Relaxed structures: I41/amd ScPO4(100) on P63/mmc MoSe2(0001)

1 cell of ScPO4(100) on 4 of MoSe2(0001), with [001] along [1-100]; the film is strained by +0.9% and −1.1% in the plane and +0.6% along its normal. The learned potential PET-MAD placed the film on the substrate, for up to three pairs of terminations. DFT then relaxed up to 6 Å on each side of the interface, with the rest of the substrate held and the rest of the film rigid, and the same atoms of each slab alone.

The interface (16 Mo, 48 O, 12 P, 12 Sc and 32 Se atoms), relaxed in r2SCAN+rVV10:
120
Lattice="0 5.733 0 -6.6199 0 0 0 0 57.6" pbc="T T F"
Se -4.96 0.955 6.589
Se -1.65 0.955 6.589
Se -6.615 3.822 6.589
Se -3.305 3.822 6.589
Mo -6.617 1.91 8.244
Mo -3.307 1.91 8.244
Mo -4.962 4.777 8.244
Mo -1.652 4.777 8.244
Se -4.962 0.954 9.893
Se -1.653 0.954 9.893
Se -6.617 3.821 9.893
Se -3.307 3.821 9.893
Se -3.31 1.911 13.178
Se 0 1.911 13.178
Se -4.965 4.777 13.178
Se -1.655 4.777 13.178
Mo -4.965 0.956 14.837
Mo -1.655 0.956 14.837
Mo -3.31 3.822 14.837
Mo 0 3.822 14.837
Se -3.31 1.911 16.496
Se 0 1.911 16.496
Se -4.965 4.777 16.496
Se -1.655 4.777 16.496
Se -4.965 0.956 19.741
Se -1.655 0.956 19.741
Se -3.31 3.822 19.741
Se 0 3.822 19.741
Mo -3.31 1.911 21.4
Mo 0 1.911 21.4
Mo -4.965 4.777 21.4
Mo -1.655 4.777 21.4
Se -4.965 0.956 23.059
Se -1.655 0.956 23.059
Se -3.31 3.822 23.059
Se 0 3.822 23.059
Se -6.604 1.971 26.299
Se -3.301 1.971 26.299
Se -4.953 4.822 26.317
Se -1.643 4.819 26.312
Mo -1.643 1.011 27.943
Mo -4.953 1.009 27.955
Mo -6.609 3.872 27.978
Mo -3.297 3.872 27.978
Se -6.615 1.949 29.604
Se -3.29 1.949 29.603
Se -4.953 4.841 29.633
Se -1.643 4.854 29.624
O -4.948 2.336 32.183
O -1.636 2.99 32.174
O -2.81 0.937 33.251
O -0.463 0.938 33.253
P -1.637 1.949 33.273
P -4.946 3.379 33.279
O -6.12 4.39 33.26
O -3.773 4.391 33.257
Sc -4.946 0.582 33.398
Sc -1.636 4.746 33.383
O -1.639 2.856 34.544
O -4.944 2.475 34.551
O -4.947 0.066 35.448
O -1.634 5.27 35.445
P -1.633 0.516 36.633
O -2.83 1.478 36.639
O -0.443 1.486 36.634
Sc -4.945 1.965 36.633
Sc -1.636 3.372 36.63
O -6.139 3.851 36.637
O -3.751 3.859 36.641
P -4.948 4.819 36.636
O -4.959 0.056 37.821
O -1.622 5.282 37.822
O -4.929 2.414 38.748
O -1.653 2.923 38.749
Sc -4.946 0.517 39.936
O -2.819 0.977 39.936
O -0.438 0.99 39.935
P -1.635 1.952 39.935
P -4.948 3.386 39.934
O -6.145 4.348 39.934
O -3.764 4.361 39.936
Sc -1.64 4.819 39.935
O -4.932 2.416 41.122
O -1.649 2.923 41.122
O -4.963 0.057 42.049
O -1.619 5.281 42.049
P -1.638 0.52 43.235
O -2.835 1.482 43.235
O -0.454 1.494 43.236
Sc -4.95 1.952 43.236
Sc -1.636 3.384 43.236
O -6.129 3.844 43.237
O -3.748 3.857 43.235
P -4.945 4.818 43.235
O -4.959 0.056 44.422
O -1.622 5.282 44.422
O -4.929 2.414 45.349
O -1.653 2.923 45.349
Sc -4.947 0.5 46.544
O -2.828 0.987 46.536
O -0.444 0.996 46.528
P -1.639 1.955 46.533
P -4.945 3.383 46.532
O -6.14 4.343 46.528
O -3.756 4.351 46.536
Sc -1.635 4.837 46.545
O -4.947 2.408 47.722
O -1.637 2.932 47.722
O -1.63 5.346 48.63
O -4.953 5.721 48.63
Sc -4.947 1.87 49.758
Sc -1.636 3.462 49.759
P -1.636 0.511 49.914
O -2.809 1.526 49.927
O -0.464 1.529 49.932
O -6.119 3.807 49.933
O -3.772 3.81 49.928
P -4.947 4.824 49.914
O -4.946 0.14 51.003
O -1.638 5.197 51.003

The strained slab of I41/amd ScPO4(100) alone (48 O, 12 P and 12 Sc atoms), relaxed in r2SCAN+rVV10:
72
Lattice="0 5.733 0 -6.6199 0 0 0 0 32" pbc="T T F"
O -4.944 2.363 6.58
O -1.633 3.035 6.58
O -2.805 0.972 7.656
O -0.461 0.973 7.658
P -1.633 1.989 7.672
P -4.943 3.409 7.672
O -6.115 4.426 7.658
O -3.771 4.427 7.656
Sc -4.943 0.625 7.818
Sc -1.633 4.773 7.818
O -4.94 2.512 8.954
O -1.636 2.886 8.954
O -4.945 0.098 9.864
O -1.632 5.3 9.863
O -0.44 1.517 11.05
Sc -4.943 1.998 11.046
Sc -1.634 3.401 11.046
P -1.631 0.548 11.051
O -2.828 1.509 11.054
O -6.136 3.882 11.05
O -3.749 3.89 11.055
P -4.946 4.851 11.051
O -4.957 0.087 12.237
O -1.62 5.313 12.237
O -4.927 2.445 13.164
O -1.651 2.953 13.164
O -0.436 1.021 14.35
P -4.946 3.417 14.35
O -6.142 4.379 14.35
Sc -4.944 0.547 14.351
O -2.817 1.008 14.351
P -1.632 1.982 14.35
O -3.761 4.391 14.351
Sc -1.638 4.849 14.35
O -4.93 2.446 15.537
O -1.646 2.953 15.537
O -4.961 0.087 16.464
O -1.617 5.311 16.464
P -1.636 0.55 17.65
O -2.832 1.512 17.65
O -0.451 1.524 17.651
Sc -4.948 1.983 17.651
Sc -1.634 3.414 17.651
O -6.127 3.874 17.652
O -3.746 3.887 17.65
P -4.942 4.848 17.651
O -4.957 0.087 18.837
O -1.62 5.313 18.837
O -4.927 2.445 19.764
O -1.651 2.953 19.764
O -0.441 1.026 20.943
P -1.637 1.986 20.948
P -4.942 3.413 20.947
O -6.138 4.373 20.944
Sc -4.945 0.53 20.959
O -2.826 1.017 20.951
O -3.753 4.382 20.951
Sc -1.633 4.868 20.96
O -4.944 2.438 22.137
O -1.634 2.962 22.137
O -4.95 0.019 23.045
O -1.628 5.377 23.045
Sc -4.944 1.9 24.173
Sc -1.633 3.492 24.174
P -1.633 0.541 24.329
O -2.807 1.557 24.342
O -0.462 1.559 24.347
O -6.116 3.838 24.349
O -3.77 3.841 24.343
P -4.944 4.855 24.329
O -4.944 0.171 25.419
O -1.636 5.227 25.418
